Relaxed structures: amorphous W76Nb24

A learned potential made each cell by melting and quenching, and DFT then relaxed it at 0 K.

A cell of the glass, with its volume free (24 Nb and 76 W atoms), relaxed in r2SCAN:
100
Lattice="11.94 0 0 0 11.94 0 0 0 11.94" pbc="T T T"
W 8.896 0.717 0.019
Nb 7.007 3.431 0.309
W 6.402 0.55 0.488
W 2.309 4.976 0.518
Nb 4.207 7.424 0.733
W 7.68 10.015 0.806
W 3.792 0.153 0.947
W 11.68 5.7 0.932
Nb 7.089 6.459 0.991
W 2.476 9.489 1.23
W 5.14 9.84 1.354
W 1.019 11.651 1.577
W 9.448 7.731 1.672
Nb 11.828 8.797 1.712
W 10.86 1.181 1.892
W 4.498 4.741 1.966
W 2.591 2.392 2.135
Nb 9.289 4.532 2.105
Nb 11.854 3.488 2.378
Nb 2.001 7.03 2.355
W 9.545 10.838 2.444
W 5.252 1.997 2.471
Nb 8.058 1.6 2.587
Nb 6.829 4.22 3.084
W 5.69 6.9 3.209
W 6.121 11.515 3.247
W 1.904 4.728 3.544
W 11.129 6.178 3.506
W 2.943 11.393 3.484
Nb 7.327 9.073 3.597
W 4.306 9.075 3.67
W 1.541 9.132 4.058
W 11.66 11.221 4.064
Nb 1.185 1.704 4.244
Nb 8.32 6.551 4.177
W 10.426 8.763 4.285
W 10.106 1.521 4.394
W 4.1 3.384 4.366
Nb 3.711 6.562 4.776
W 8.393 11.268 4.79
W 6.627 1.944 5.085
W 11.768 4.025 5.139
W 4.058 0.91 5.28
Nb 8.919 3.858 5.312
W 1.004 6.831 5.409
W 5.986 4.927 5.49
W 5.53 10.696 5.66
W 6.024 7.94 5.985
W 1.553 11.464 6.009
W 3.193 9.275 6.116
W 10.474 6.346 6.177
W 2.719 4.677 6.293
W 8.921 8.528 6.388
W 0.079 9.048 6.549
Nb 10.477 11.194 6.554
W 11.26 1.941 6.834
W 1.953 2.169 6.842
W 8.657 1.414 6.924
W 7.923 5.913 6.989
W 4.507 2.883 7.093
W 7.803 10.628 7.424
W 7.082 3.47 7.622
W 2.67 7.013 7.582
Nb 6.121 0.777 7.682
Nb 0.266 4.754 7.656
W 5.157 5.619 7.867
W 3.461 11.727 7.878
W 5.113 9.789 8.207
Nb 7.224 8.084 8.544
W 0.482 11.717 8.53
Nb 9.643 3.794 8.646
W 1.993 9.522 8.561
W 0.318 7.37 8.669
W 9.772 6.595 8.802
Nb 10.135 9.471 8.968
W 9.798 0.585 9.207
W 2.982 2.026 9.269
Nb 0.25 2.419 9.322
Nb 2.649 4.714 9.466
W 4.361 7.455 9.512
W 5.436 3.252 9.692
W 7.113 5.558 9.818
W 7.741 1.976 9.861
W 7.673 10.762 10.027
Nb 5.108 0.086 10.215
W 11.894 5.037 10.37
W 2.165 0.041 10.7
W 3.634 9.726 10.712
W 1.956 7.289 10.921
W 0.705 9.751 10.945
W 8.503 7.983 10.98
W 6.071 8.786 10.995
W 4.774 5.381 11.139
W 11.066 7.645 11.164
W 11.553 0.455 11.255
W 9.3 5.445 11.364
W 10.201 3.013 11.496
W 10.076 10.187 11.743
Nb 3.987 2.647 11.796
W 1.067 2.673 11.811

A cell of the glass, with its volume free (24 Nb and 76 W atoms), relaxed in r2SCAN:
100
Lattice="11.9212 0 0 0 11.9212 0 0 0 11.9212" pbc="T T T"
W 7.038 4.744 0.002
W 2.297 1.249 0.106
Nb 7.118 1.49 0.454
W 10.3 8.953 0.519
W 0.236 11.277 0.733
W 1.809 3.831 0.806
Nb 5.216 11.249 0.805
W 7.958 10.428 0.89
W 4.11 8.847 1.11
W 7.659 7.578 1.171
W 11.206 4.535 1.324
Nb 3.021 6.267 1.301
Nb 0.937 8.759 1.721
W 4.264 1.485 1.953
Nb 9.87 0.066 2.051
W 9.121 2.647 2.076
Nb 2.597 11.15 2.206
W 0.678 1.667 2.337
W 6.311 3.337 2.307
W 5.555 6.233 2.443
W 10.367 7.029 2.357
W 6.203 9.168 2.731
Nb 8.311 5.227 2.766
W 3.604 3.798 2.909
W 7.123 0.111 2.965
W 0.955 6.144 3.013
W 9.191 9.43 3.168
W 3.234 8.255 3.41
W 0.027 11.023 3.69
W 10.609 4.279 3.77
W 4.893 11.125 3.984
W 1.17 3.592 4.192
W 2.298 1.14 4.327
W 7.738 7.467 4.281
W 5.257 2.057 4.373
W 3.297 5.88 4.434
W 0.354 8.516 4.448
Nb 8.159 2.612 4.543
W 11.258 1.446 4.702
Nb 5.907 4.954 4.749
W 2.607 10.321 4.819
W 9.136 11.822 4.878
Nb 10.3 6.748 5.071
W 5.123 7.934 5.349
W 7.214 9.821 5.304
W 3.36 3.539 5.821
W 10.161 9.656 5.806
W 6.655 0.416 5.892
Nb 0.951 5.759 5.856
W 8.496 5.034 6.023
W 10.839 3.541 6.292
Nb 3.939 0.938 6.37
Nb 2.648 8.072 6.369
Nb 0.883 11.114 6.507
W 4.472 10.226 6.931
W 1.22 1.949 6.964
Nb 6.174 3.415 7.023
W 8.513 2.063 7.14
W 6.592 6.526 7.144
W 10.696 0.624 7.203
W 11.888 8.175 7.183
W 3.917 5.628 7.271
W 8.841 7.878 7.449
W 10.816 5.618 7.741
Nb 8.412 11.045 7.71
W 1.441 4.273 7.97
W 6.554 9.297 8.336
W 5.862 0.608 8.379
W 10.742 10.086 8.529
W 4 2.919 8.648
Nb 2.883 0.281 8.693
W 2.05 9.617 8.674
Nb 1.463 6.846 8.818
W 4.514 7.68 8.792
W 11.048 2.794 8.872
Nb 8.625 4.603 8.94
W 5.606 5.052 9.382
W 8.999 1.315 9.609
W 10.507 7.288 9.648
Nb 0.366 0.203 9.652
W 4.56 10.379 9.845
W 6.751 2.705 9.901
W 7.359 6.951 9.938
W 1.773 2.693 9.971
W 8.698 9.166 10.189
Nb 2.878 5.248 10.327
Nb 11.655 4.765 10.443
W 7.138 11.457 10.397
W 0.236 9.237 10.557
W 4.591 1.177 10.748
W 2.856 8.058 10.897
W 9.941 11.309 11.114
W 6.157 8.968 11.289
W 2.452 10.683 11.34
W 9.239 3.405 11.49
W 5.137 6.531 11.595
Nb 11.396 1.973 11.724
W 9.394 6.167 11.763
W 4.487 3.661 11.857
Nb 0.476 6.734 11.908

A cell of the glass, with its volume free (24 Nb and 76 W atoms), relaxed in r2SCAN:
100
Lattice="11.9274 0 0 0 11.9274 0 0 0 11.9274" pbc="T T T"
W 4.498 1.808 0.125
W 9.725 6.901 0.062
Nb 8.702 2.033 0.44
Nb 3.966 10.432 0.463
W 11.166 3.957 0.555
W 11.3 8.816 0.728
W 9.844 11.202 0.659
Nb 6.399 4.152 0.811
Nb 2.199 4.906 1.109
W 8.026 9.35 1.308
Nb 0.975 11.025 1.372
W 1.494 2.119 1.581
W 2.203 8.077 1.645
Nb 11.858 6.351 1.977
W 6.366 1.77 2.051
W 4.605 6.125 2.111
W 5.247 8.614 2.143
W 7.353 6.711 2.22
W 3.53 0.698 2.29
W 10.889 1.204 2.299
W 4.181 3.556 2.299
W 9.383 5.088 2.352
W 9.815 7.847 2.765
W 5.665 11.193 2.802
Nb 8.357 0.008 2.901
W 8.856 2.771 2.992
W 11.678 3.603 3.169
W 2.99 10.187 3.216
W 10.479 10.489 3.23
Nb 1.878 5.504 3.675
Nb 0.599 8.769 3.736
W 6.704 4.336 3.827
Nb 1.036 0.245 3.942
W 7.631 9.226 3.913
W 2.544 2.679 4.209
W 3.241 7.628 4.273
W 5.871 7.042 4.519
W 5.098 2.116 4.588
W 8.414 6.541 4.693
W 11.136 6.076 4.75
W 4.943 9.491 4.903
Nb 7.61 1.736 5.033
W 4.393 4.864 4.994
W 10.465 1.324 5.1
W 3.723 0.092 5.294
W 9.986 8.61 5.335
Nb 9.297 4.028 5.536
W 6.462 11.445 5.488
W 0.442 3.407 5.628
W 11.589 10.607 5.867
W 8.982 11.049 5.861
Nb 2.323 9.941 6.116
W 2.147 5.442 6.275
W 1.126 0.869 6.504
Nb 0.47 7.932 6.743
Nb 7.281 8.617 6.716
W 3.316 2.712 6.759
W 4.16 7.478 6.76
W 6.24 3.455 6.925
W 6.724 5.942 6.917
W 9.489 6.803 7.258
W 11.631 5.429 7.442
W 5.608 1.061 7.491
W 8.421 1.664 7.573
W 11.018 2.83 7.622
Nb 5.058 10.199 7.574
W 10.614 0.133 7.928
W 4.252 5.066 7.984
W 9.913 9.452 8.04
W 3.118 0.124 8.125
W 8.572 4.361 8.347
W 0.948 10.291 8.417
Nb 1.592 4.114 8.714
Nb 7.451 11.006 8.659
Nb 2.238 7.083 8.943
W 0.832 1.3 9.177
W 5.281 7.285 9.167
Nb 4.113 2.592 9.422
W 3.453 9.542 9.437
W 8.149 7.052 9.453
W 11.259 7.892 9.626
W 6.28 4.71 9.667
W 10.679 5.277 9.854
W 7.107 2.054 9.954
Nb 10.143 2.67 9.994
W 9.205 0.208 10.13
W 5.007 11.86 10.066
W 11.435 10.662 10.467
W 6.108 9.392 10.638
W 8.873 9.317 10.731
W 2.339 0.062 10.936
W 3.938 5.101 10.887
Nb 1.623 3.122 11.089
W 1.562 9.178 11.074
W 8.477 4.678 11.251
Nb 0.887 6.352 11.263
W 3.786 7.601 11.576
W 11.582 1.165 11.671
Nb 6.545 6.95 11.685
W 7.001 11.629 11.896

A cell of the glass, with its volume free (24 Nb and 76 W atoms), relaxed in r2SCAN:
100
Lattice="11.9228 0 0 0 11.9228 0 0 0 11.9228" pbc="T T T"
W 11.315 0.892 0.199
Nb 1.294 5.236 0.192
W 6.851 1.169 0.401
W 9.163 6.288 0.421
Nb 0.258 10.173 0.432
W 7.881 3.77 0.537
Nb 7.677 8.394 0.838
W 9.186 11.177 0.755
W 5.323 3.612 1.046
W 3.855 5.948 1.093
W 6.273 10.56 1.2
W 2.846 3.202 1.499
W 3.287 10.198 1.541
W 9.286 1.878 1.678
Nb 1.663 7.791 1.743
W 1.754 0.587 1.936
W 11.883 3.058 1.931
W 5.035 8.084 1.886
W 10.619 8.727 1.959
Nb 4.795 0.694 2.132
W 6.837 5.794 2.124
W 11.282 5.896 2.125
W 10.825 11.732 2.733
W 1.921 5.198 2.928
Nb 9.205 4.321 3.02
W 7.555 0.37 3.152
W 6.678 2.964 3.195
W 8.808 7.206 3.168
W 8.252 9.829 3.206
W 1.109 10.041 3.246
W 4.732 5.325 3.54
W 4.013 2.696 3.746
W 5.373 10.239 3.69
W 1.434 2.303 4.014
Nb 3.286 8.094 4.063
W 6.332 7.795 4.345
W 10.489 1.989 4.37
W 11.855 4.418 4.446
W 0.769 7.298 4.405
W 3.163 11.508 4.354
W 10.894 9.374 4.59
W 7.436 5.427 5.119
Nb 10.31 6.4 5.071
Nb 0.352 0.121 5.247
Nb 9.23 11.527 5.198
Nb 5.529 0.767 5.276
W 7.849 2.202 5.434
W 2.595 4.792 5.368
W 8.771 8.456 5.756
W 5.43 3.728 5.855
W 9.763 3.845 6.025
W 6.93 10.34 5.957
W 4.766 6.333 6.087
W 3.063 1.9 6.249
Nb 1.614 9.837 6.159
W 4.501 9.244 6.347
Nb 2.315 7.354 6.816
Nb 0.557 2.815 6.856
W 0.119 5.461 7.067
W 6.716 7.712 7.196
W 11.418 7.942 7.159
W 10.791 10.518 7.162
W 10.227 1.268 7.31
Nb 8.871 5.981 7.538
W 3.726 11.659 7.71
W 3.087 4.74 7.848
W 7.566 2.847 7.931
W 1.054 11.851 8.001
W 8.116 11.891 7.964
W 4.823 2.606 8.232
W 5.981 5.203 8.338
Nb 9.02 9.092 8.438
W 5.912 9.971 8.595
W 10.206 3.74 8.668
W 4.456 7.278 8.808
Nb 2.467 2.084 9.04
W 3.025 9.525 8.984
W 6.053 0.67 9.428
W 1.572 6.87 9.366
W 0.194 9.269 9.415
W 0.767 4.363 9.496
W 11.705 1.823 9.582
Nb 10.546 6.554 9.603
W 7.529 7.62 9.866
W 10.522 11.329 9.897
Nb 8.31 4.839 10.021
Nb 8.847 1.649 10.398
W 6.238 3.224 10.395
Nb 3.635 4.605 10.477
Nb 7.587 10.656 10.609
Nb 1.742 11.66 10.7
Nb 5.216 8.65 11.13
W 9.802 8.925 11.123
W 4.497 11.156 11.079
W 4.079 1.757 11.3
W 6.111 5.962 11.332
W 2.525 8.524 11.308
W 1.36 2.535 11.51
W 10.532 3.932 11.683
W 11.826 7.358 11.673

A cell of the glass, with its volume free (24 Nb and 76 W atoms), relaxed in r2SCAN:
100
Lattice="11.9484 0 0 0 11.9484 0 0 0 11.9484" pbc="T T T"
Nb 1.845 10.786 0.046
Nb 7.007 11.257 0.081
Nb 1.078 1.824 0.239
W 11.246 8.808 0.221
W 6.511 2.437 0.344
Nb 7.505 5.792 0.558
W 4.93 7.044 0.644
W 2.33 8.043 0.724
W 9.857 11.122 0.926
W 8.568 8.712 1.036
Nb 2.589 4.957 1.096
W 4.02 2.538 1.427
Nb 4.599 9.622 1.534
W 11.886 4.518 1.58
W 8.771 3.601 1.706
W 9.873 6.423 1.652
W 10.652 1.768 1.966
W 2.966 0.024 2.076
W 5.519 0.415 2.13
W 8.012 1.052 2.091
W 5.542 4.969 2.187
W 0.479 7.152 2.274
W 0.214 11.565 2.417
Nb 1.523 2.419 2.815
W 10.295 9.135 2.85
W 7.431 10.281 2.822
Nb 6.834 7.548 2.958
Nb 3.431 6.994 3.118
Nb 1.86 9.469 3.188
Nb 6.235 2.887 3.721
W 8.198 5.19 3.705
W 9.611 11.625 3.666
W 3.654 4.071 3.764
W 1.232 5.249 3.816
W 10.889 3.895 4.034
W 4.561 10.399 4.026
Nb 10.477 6.892 4.35
Nb 4.163 1.333 4.423
W 1.864 0.11 4.602
W 11.475 1.266 4.609
Nb 8.809 2.38 4.658
Nb 6.91 11.934 4.74
W 5.497 5.817 4.775
Nb 11.627 10.121 5.205
W 8.897 9.445 5.291
Nb 1.646 2.937 5.449
W 1.255 7.676 5.41
W 3.937 8.135 5.442
W 7.977 6.877 5.807
Nb 6.358 9.031 5.801
W 2.866 5.642 6.065
W 9.514 0.275 6.214
W 7.067 4.178 6.242
W 9.58 4.792 6.246
W 2.427 10.196 6.205
W 0.129 5.235 6.335
W 4.412 3.565 6.447
W 6.238 1.654 6.716
W 4.836 11.032 6.726
W 11.058 2.643 6.915
W 10.597 7.529 6.935
W 3.028 1.058 7.084
W 0.441 0.288 7.277
W 5.647 6.3 7.262
W 7.481 11.212 7.626
W 10.149 10.144 7.693
W 0.693 9.265 7.816
W 8.562 2.775 7.98
W 1.591 3.456 7.99
Nb 3.745 8.246 8.151
Nb 7.92 8.441 8.286
W 8.179 5.675 8.399
Nb 1.275 6.483 8.46
W 3.712 5.031 8.697
W 9.759 0.576 8.803
W 4.843 1.012 8.924
W 5.955 3.617 8.93
Nb 10.815 4.968 8.954
W 2.85 10.722 8.961
W 5.828 10.254 9.295
W 10.859 8.187 9.465
W 11.473 2.31 9.609
W 1.946 1.117 9.735
W 7.177 1.008 9.83
W 5.933 6.666 9.783
Nb 11.728 11.227 10.085
W 1.466 8.711 10.247
W 8.942 10.154 10.397
W 8.009 4.001 10.459
W 1.254 4.215 10.47
W 3.568 2.874 10.647
W 3.017 6.481 10.664
W 9.089 6.925 10.77
W 4.133 9.112 10.858
W 6.813 8.547 11.242
W 4.185 0.215 11.38
Nb 9.321 1.463 11.439
W 5.164 4.65 11.4
W 0.109 6.466 11.411
W 10.339 4.225 11.551

A cell of the glass, with its volume free (24 Nb and 76 W atoms), relaxed in r2SCAN:
100
Lattice="11.9347 0 0 0 11.9347 0 0 0 11.9347" pbc="T T T"
W 1.159 0.351 0.023
W 8.399 5.781 0.113
Nb 0.512 9.433 0.178
Nb 5.563 0.97 0.324
W 3.474 7.336 0.427
W 6.533 10.415 0.645
Nb 7.057 3.277 1.049
Nb 4.238 4.128 1.104
W 3.172 1.558 1.236
W 7.824 8.046 1.249
W 9.479 10.032 1.192
W 6.007 6.163 1.283
W 10.814 7.269 1.494
W 11.236 4.581 1.615
W 11.156 11.931 1.721
Nb 9.578 2.409 1.82
W 0.882 2.373 1.971
W 1.76 5.31 2.001
W 7.722 0.429 2.158
W 1.855 8.045 2.24
W 4.928 8.771 2.211
Nb 2.042 11.017 2.455
Nb 8.566 5.544 2.774
W 4.848 11.291 2.803
W 5.34 1.864 3.018
W 11.738 9.571 3.049
W 4.16 6.407 3.131
W 7.277 9.835 3.176
W 6.106 4.413 3.439
W 3.409 3.774 3.649
W 9.411 8.326 3.607
W 9.633 11.175 3.857
Nb 11.751 6.779 3.988
W 11.023 1.657 4.134
W 8.107 2.549 4.149
W 6.789 7.263 4.128
W 0.805 3.91 4.185
W 10.262 4.244 4.224
Nb 2.27 1.39 4.268
Nb 2.784 9.166 4.539
W 6.951 0.167 4.635
W 2.334 6.175 4.902
W 0.462 11.456 5.035
W 5.534 9.463 5.217
W 3.951 11.732 5.392
W 5.306 2.544 5.553
W 4.873 5.439 5.669
W 7.505 4.675 5.751
Nb 9.621 6.726 5.8
Nb 11.054 9.253 5.876
W 8.173 9.608 5.863
W 9.524 0.445 6.196
W 2.842 3.382 6.189
W 9.852 3.425 6.587
W 4.096 7.91 6.646
Nb 0.136 2.045 6.683
Nb 0.373 4.919 6.687
W 1.032 7.4 6.808
W 7.256 7.013 6.925
W 7.505 2.131 7.011
W 1.78 9.81 7.045
Nb 6.327 11.707 7.079
W 2.115 0.534 7.355
W 3.067 5.678 7.641
W 11.394 11.265 7.83
W 5.339 3.998 8.017
W 4.505 1.541 8.051
W 9.46 8.979 8.269
Nb 6.489 9.152 8.272
Nb 3.975 10.53 8.284
W 10.277 6.406 8.427
Nb 8.232 4.51 8.563
W 8.472 11.433 8.624
W 2.276 3.265 8.749
W 5.461 6.513 8.713
W 9.762 1.679 8.838
W 11.282 3.683 9.037
W 0.078 8.51 9.067
W 1.044 5.765 9.269
W 0.529 1.284 9.44
Nb 2.875 8.137 9.523
W 6.98 1.987 9.67
W 1.561 10.639 9.669
W 7.986 7.059 9.785
Nb 5.848 11.344 10.043
W 3.122 0.738 10.23
W 3.572 5.446 10.396
Nb 10.701 11.072 10.538
W 4.508 2.849 10.598
W 6.242 4.791 10.65
W 8.1 9.68 10.622
W 8.934 3.372 10.91
W 10.732 5.373 10.956
W 10.19 8.086 11.025
Nb 5.676 8.13 11.087
W 1.538 3.455 11.32
W 8.432 0.494 11.498
W 11.066 2.047 11.547
Nb 1.021 6.567 11.694
Nb 3.569 10.354 11.914
